Relaxed point defects in Tm2TiO5 (Cmcm)

Each is one defect in a periodic cell, named by the atoms that it adds and removes. Nearby atoms may have rearranged, and its site needn't be the most stable one. Unless it was free, the lattice is the bulk crystal's, which may come from another functional.

Ti in place of one O atom (O49Ti11Tm20, charge +5, atomic moments summing to 0.9 μB), loosely relaxed in r2SCAN:
80
Lattice="0 0 -10.315 0 10.7997 0 10.0106 5.3998 0" pbc="T T T"
Tm 7.992 12.295 -9.677
Tm 2.013 6.926 -9.609
Tm 5.976 6.909 -9.563
Tm 4.037 12.347 -9.595
O 8 7.62 -9.506
O 6.035 13.031 -9.376
O 10.003 13.048 -9.443
Tm 0.019 1.574 -9.287
O 3.991 7.721 -9.289
O 2.029 2.327 -9.189
O 9.968 15.67 -9.203
O 6.119 4.841 -9.086
O 2.255 4.892 -9.055
O 8.021 10.241 -9.069
O 3.884 10.296 -9.025
Ti 6.148 3.578 -7.763
Ti 7.926 8.888 -7.844
O 8.061 13.744 -7.818
Ti 9.939 14.397 -7.76
O 4.177 3.026 -7.697
Ti 2.422 3.632 -7.704
O 1.89 8.427 -7.737
Ti 3.717 8.992 -7.716
O 6.241 8.117 -7.643
O 9.616 8.064 -7.52
O 2.133 4.936 -6.419
O 6.052 4.854 -6.421
O 0.029 10.306 -6.442
O 3.926 10.283 -6.396
O 7.937 9.944 -6.297
Tm 8.029 12.068 -6.198
O 2.088 2.34 -6.13
O 3.94 7.717 -6.121
O 6.147 13.024 -6.069
O 9.914 13.096 -6.077
Tm 5.905 6.918 -5.858
Tm 1.954 6.976 -5.856
Tm 4.087 12.333 -5.853
Tm 0.125 1.55 -5.806
O 8.031 7.081 -5.198
Tm 6.031 3.787 -4.496
Tm 2.133 3.942 -4.476
Tm 0.002 9.211 -4.47
Tm 3.954 9.295 -4.438
Tm 7.935 9.367 -4.262
O 4.062 3.136 -4.211
O 0.052 3.275 -4.175
O 1.973 8.558 -4.185
O 5.953 8.564 -4.096
O 8.004 11.608 -4.104
O 5.989 5.918 -3.861
O 2.016 5.976 -3.91
O 4.029 11.358 -3.889
O 8.015 14.896 -3.694
O 0.042 0.531 -3.568
Ti 7.961 6.061 -3.625
Ti 0.226 2.185 -2.668
O 2.06 2.538 -2.6
Ti 1.896 7.222 -2.57
Ti 4.132 12.652 -2.577
O 6.056 13.171 -2.607
O 9.954 13.195 -2.625
Ti 5.709 7.347 -2.475
O 8.089 7.745 -2.545
O 3.911 7.797 -2.527
Ti 8.006 12.601 -2.527
O 8.047 11.204 -1.388
O 1.844 5.908 -1.251
O 5.999 5.954 -1.268
O 3.991 11.361 -1.242
O 5.969 8.565 -0.956
O 4.03 3.143 -0.923
O 1.981 8.53 -0.94
O 7.999 13.837 -0.929
O 0.086 2.815 -0.844
Tm 6.021 3.863 -0.736
Tm 8.035 9.117 -0.714
Tm 3.954 9.309 -0.654
Tm 9.993 14.506 -0.7
Tm 2.057 3.851 -0.644

Ti in place of one Tm atom (O100Ti21Tm39, charge +1), relaxed in r2SCAN:
160
Lattice="6.0064 -5.3998 10.315 6.0064 -5.3998 -10.315 14.0149 5.3998 0" pbc="T T T"
Tm 9.939 -3.871 -9.596
O 11.968 -3.166 -9.375
O 20.006 -0.263 -9.031
O 9.929 -2.476 -7.773
O 13.991 -2.433 -7.742
O 18.031 -2.393 -7.732
Ti 11.975 -1.867 -7.744
Ti 15.969 -1.849 -7.733
Ti 19.973 -1.838 -7.686
O 9.994 -5.941 -6.416
O 11.958 -0.541 -6.426
O 15.999 -0.537 -6.413
O 20.004 -0.539 -6.399
O 4.014 -3.137 -6.069
O 7.993 -3.135 -6.072
O 11.989 -3.139 -6.106
O 16.005 -3.144 -6.101
O 20.013 -3.115 -6.141
Tm 6.004 -3.86 -5.886
Tm 9.992 -3.857 -5.871
Tm 13.997 -3.856 -5.873
Tm 18.002 -3.849 -5.867
Tm 16.028 1.545 -5.864
Tm 9.995 -6.932 -4.446
Tm 8.001 -1.546 -4.423
Tm 12.004 -1.534 -4.444
Tm 16.008 -1.536 -4.436
Tm 20.015 -1.53 -4.414
O 6.003 -2.259 -4.211
O 10.007 -2.254 -4.221
O 14.006 -2.255 -4.229
O 18.017 -2.251 -4.226
O 22.015 -2.251 -4.228
O 6.005 -4.855 -3.899
O 10.009 -4.855 -3.894
O 14.014 -4.852 -3.895
O 18.024 -4.846 -3.898
O 12.035 0.55 -3.888
O 16.009 0.547 -3.882
O 10.024 -8.333 -2.587
Ti 6.009 -3.544 -2.57
Ti 10.02 -3.534 -2.574
Ti 14.009 -3.533 -2.575
Ti 18.008 -3.537 -2.567
Ti 22.023 -3.543 -2.574
O 3.996 -2.954 -2.566
O 8.012 -2.959 -2.57
O 20.032 -2.953 -2.568
O 12.014 -2.944 -2.576
O 16.016 -2.948 -2.573
Ti 12.021 1.875 -2.573
Ti 16.011 1.876 -2.569
O 14.012 2.489 -2.556
O 6.009 -4.874 -1.26
O 10.037 -4.866 -1.262
O 13.993 -4.864 -1.263
O 18.006 -4.864 -1.261
O 22.038 -4.865 -1.266
O 3.994 0.535 -1.265
O 8.011 0.534 -1.258
O 12.03 0.562 -1.248
O 15.99 0.562 -1.246
O 12.01 -7.677 -0.9
O 15.982 -7.673 -0.91
O 6.008 -2.27 -0.924
O 10.017 -2.265 -0.917
O 14.019 -2.262 -0.919
O 18.028 -2.256 -0.92
O 22.05 -2.271 -0.906
O 12.015 3.18 -0.921
O 16.002 3.18 -0.922
Tm 17.991 -6.955 -0.706
Tm 10.032 -6.944 -0.721
Tm 13.988 -6.944 -0.72
Tm 8.011 -1.553 -0.704
Tm 20.041 -1.555 -0.699
Tm 4.008 -1.546 -0.711
Tm 12.018 -1.533 -0.702
Tm 16.019 -1.532 -0.702
Tm 14.01 3.93 -0.698
Ti 12.008 -9.304 0.592
Tm 6.002 -3.866 0.722
Tm 10.015 -3.874 0.72
Tm 14.02 -3.87 0.72
Tm 18.032 -3.857 0.721
Tm 22.087 -3.866 0.721
Tm 7.984 1.536 0.72
Tm 12.015 1.573 0.714
Tm 15.997 1.574 0.718
O 10.202 -8.688 0.866
O 13.814 -8.69 0.864
O 3.991 -3.153 0.937
O 8.011 -3.159 0.939
O 20.056 -3.168 0.949
O 12.017 -3.143 0.941
O 16.023 -3.139 0.939
O 10.005 2.249 0.946
O 14.008 2.405 0.939
O 10.005 -5.988 1.249
O 14.016 -5.986 1.247
O 17.991 -5.948 1.26
O 21.99 -5.942 1.261
O 20.031 -0.553 1.272
O 4.01 -0.547 1.265
O 7.991 -0.549 1.267
O 12.039 -0.52 1.27
O 15.985 -0.52 1.271
O 22.098 -2.479 2.548
O 12.01 -7.852 2.561
Ti 10.063 -7.26 2.608
Ti 13.947 -7.258 2.606
O 6.009 -2.474 2.592
O 10.009 -2.448 2.582
O 14.015 -2.446 2.583
O 18.034 -2.435 2.577
Ti 3.978 -1.859 2.582
Ti 7.996 -1.87 2.581
Ti 12.011 -1.853 2.58
Ti 16.006 -1.854 2.579
Ti 20.028 -1.874 2.576
O 16.022 2.984 2.587
O 10.069 -5.942 3.894
O 13.948 -5.942 3.893
O 7.997 -0.541 3.898
O 12.008 -0.531 3.902
O 16.014 -0.536 3.902
O 20.058 -0.542 3.908
O 4.006 -3.152 4.242
O 8.006 -3.148 4.246
O 12.015 -3.129 4.234
O 16.019 -3.14 4.226
O 20.035 -3.142 4.217
Tm 6.008 -3.866 4.45
Tm 18.021 -3.854 4.443
Tm 10.017 -3.849 4.448
Tm 16.019 1.548 4.442
Tm 14.013 -3.849 4.452
Tm 10.014 -6.944 5.892
Tm 8.021 -1.53 5.866
Tm 12.015 -1.532 5.878
Tm 16.018 -1.539 5.876
Tm 20.025 -1.544 5.877
O 6.004 -2.253 6.108
O 14.014 -2.255 6.102
O 18.021 -2.253 6.087
O 22.024 -2.252 6.093
O 10.012 -2.249 6.098
O 9.997 -4.854 6.417
O 14.02 -4.859 6.421
O 16.014 0.549 6.416
O 6.004 -4.87 6.509
Ti 6.015 -3.461 7.705
Ti 10.025 -3.543 7.74
Ti 14.02 -3.546 7.745
O 11.994 -2.965 7.745
O 16.019 -2.955 7.747
O 7.981 -2.936 7.73
O 6.003 -4.749 9.201
O 13.994 -2.264 9.392
Tm 16 -1.545 9.601

Tm in place of one Ti atom (O100Ti19Tm41, charge -1), relaxed in r2SCAN:
160
Lattice="6.0064 -5.3998 10.315 6.0064 -5.3998 -10.315 14.0149 5.3998 0" pbc="T T T"
Tm 10.017 -3.866 -9.592
O 12.02 -3.157 -9.378
O 20.028 -0.532 -9.051
O 10.017 -2.448 -7.736
O 14.018 -2.448 -7.736
O 18.023 -2.424 -7.736
Ti 12.024 -1.872 -7.736
Ti 16.028 -1.863 -7.736
Ti 20.014 -1.861 -7.736
O 10.015 -5.951 -6.424
O 12.022 -0.549 -6.425
O 16.02 -0.534 -6.421
O 20.028 -0.532 -6.422
O 4.009 -3.15 -6.094
O 8.014 -3.155 -6.096
O 12.02 -3.157 -6.094
O 16.014 -3.125 -6.086
O 20.027 -3.122 -6.084
Tm 6.011 -3.855 -5.878
Tm 10.017 -3.866 -5.88
Tm 14.025 -3.874 -5.881
Tm 16.025 1.542 -5.872
Tm 18.021 -3.827 -5.832
Tm 12.018 -1.543 -4.452
Tm 10.003 -6.942 -4.444
Tm 8.014 -1.551 -4.441
Tm 16.014 -1.532 -4.439
Tm 20.027 -1.528 -4.439
O 12 -7.65 -4.208
O 6.007 -2.251 -4.232
O 10.014 -2.259 -4.238
O 14.018 -2.254 -4.232
O 22.023 -2.253 -4.222
O 18.024 -2.211 -4.19
O 10.002 -4.861 -3.917
O 14.023 -4.857 -3.915
O 6.012 -4.848 -3.905
O 12.028 0.546 -3.923
O 16.009 0.548 -3.898
O 18.032 -4.825 -3.827
O 10.007 -8.355 -2.573
Ti 6.008 -3.532 -2.583
Ti 10.018 -3.539 -2.593
Ti 14.022 -3.537 -2.591
Ti 18.021 -3.516 -2.557
Ti 22.021 -3.532 -2.579
O 4.001 -2.955 -2.585
O 7.997 -2.961 -2.593
O 12.012 -2.986 -2.612
O 16.022 -2.948 -2.58
O 20.037 -2.938 -2.57
Ti 12.014 1.884 -2.6
Ti 16.015 1.868 -2.578
O 14.031 2.461 -2.587
O 5.997 -4.861 -1.272
O 9.978 -4.879 -1.296
O 14.052 -4.88 -1.293
O 22.015 -4.852 -1.26
O 16.019 0.544 -1.263
O 12.021 0.575 -1.33
O 18.033 -4.854 -1.234
O 3.995 0.539 -1.24
O 8.017 0.544 -1.242
O 9.998 -2.255 -0.978
O 14.022 -2.256 -0.97
O 12.017 3.189 -0.968
O 12.013 -7.651 -0.926
O 16.02 -7.659 -0.919
O 22.029 -2.255 -0.925
O 5.994 -2.25 -0.949
O 18.031 -2.239 -0.915
O 16.016 3.147 -0.936
Tm 12.012 -1.522 -0.76
Tm 14.02 -6.951 -0.716
Tm 10.012 -6.947 -0.716
Tm 18.024 -6.943 -0.705
Tm 3.996 -1.542 -0.713
Tm 8 -1.545 -0.719
Tm 16.022 -1.543 -0.713
Tm 20.03 -1.538 -0.712
Tm 14.021 3.872 -0.718
Tm 12.017 -9.255 0.72
Tm 5.988 -3.866 0.703
Tm 9.988 -3.876 0.674
Tm 14.032 -3.877 0.677
Tm 18.035 -3.863 0.719
Tm 22.031 -3.858 0.715
Tm 8.019 1.526 0.724
Tm 16.004 1.528 0.715
Tm 12.014 1.573 0.674
O 12.009 -3.222 0.769
O 10.016 -8.55 0.937
O 14.021 -8.555 0.938
O 3.988 -3.15 0.923
O 7.973 -3.153 0.877
O 16.045 -3.15 0.887
O 20.036 -3.141 0.936
O 10.007 2.275 0.929
O 14.021 2.279 0.926
O 12.011 -0.443 1.082
O 14.03 -5.952 1.256
O 10 -5.949 1.256
O 18.028 -5.949 1.268
O 22.026 -5.934 1.263
O 4.008 -0.551 1.267
O 8.014 -0.562 1.268
O 15.999 -0.553 1.267
O 20.022 -0.541 1.263
O 12.017 -7.836 2.579
Ti 10.006 -7.26 2.579
Ti 14.024 -7.265 2.579
O 9.863 -2.586 2.579
O 14.152 -2.579 2.579
O 5.989 -2.486 2.579
O 18.033 -2.459 2.579
O 22.03 -2.443 2.579
Ti 3.997 -1.88 2.579
Ti 8.005 -1.909 2.579
Tm 12.008 -1.884 2.579
Ti 16.009 -1.902 2.579
Ti 20.021 -1.866 2.579
O 16.018 2.945 2.579
O 14.03 -5.952 3.901
O 10 -5.949 3.902
O 8.013 -0.562 3.889
O 15.998 -0.553 3.891
O 20.023 -0.541 3.895
O 12.002 -0.444 4.076
O 3.989 -3.15 4.234
O 20.036 -3.141 4.222
O 7.974 -3.153 4.281
O 16.045 -3.15 4.27
Tm 18.035 -3.862 4.439
O 12.009 -3.222 4.389
Tm 16.005 1.528 4.442
Tm 5.988 -3.866 4.454
Tm 9.988 -3.876 4.483
Tm 14.032 -3.877 4.481
Tm 10.012 -6.947 5.874
Tm 8.001 -1.545 5.876
Tm 12.011 -1.522 5.918
Tm 16.022 -1.543 5.87
Tm 20.03 -1.538 5.87
O 9.999 -2.255 6.136
O 14.022 -2.256 6.127
O 22.029 -2.254 6.083
O 18.031 -2.239 6.073
O 5.997 -4.861 6.43
O 16.018 0.545 6.421
O 9.978 -4.879 6.453
O 14.053 -4.88 6.451
Ti 6.008 -3.532 7.74
Ti 14.021 -3.537 7.748
O 16.022 -2.948 7.737
Ti 10.018 -3.539 7.751
O 7.997 -2.961 7.75
O 12.012 -2.986 7.771
O 6.012 -4.848 9.062
O 14.018 -2.254 9.389
Tm 16.014 -1.532 9.597
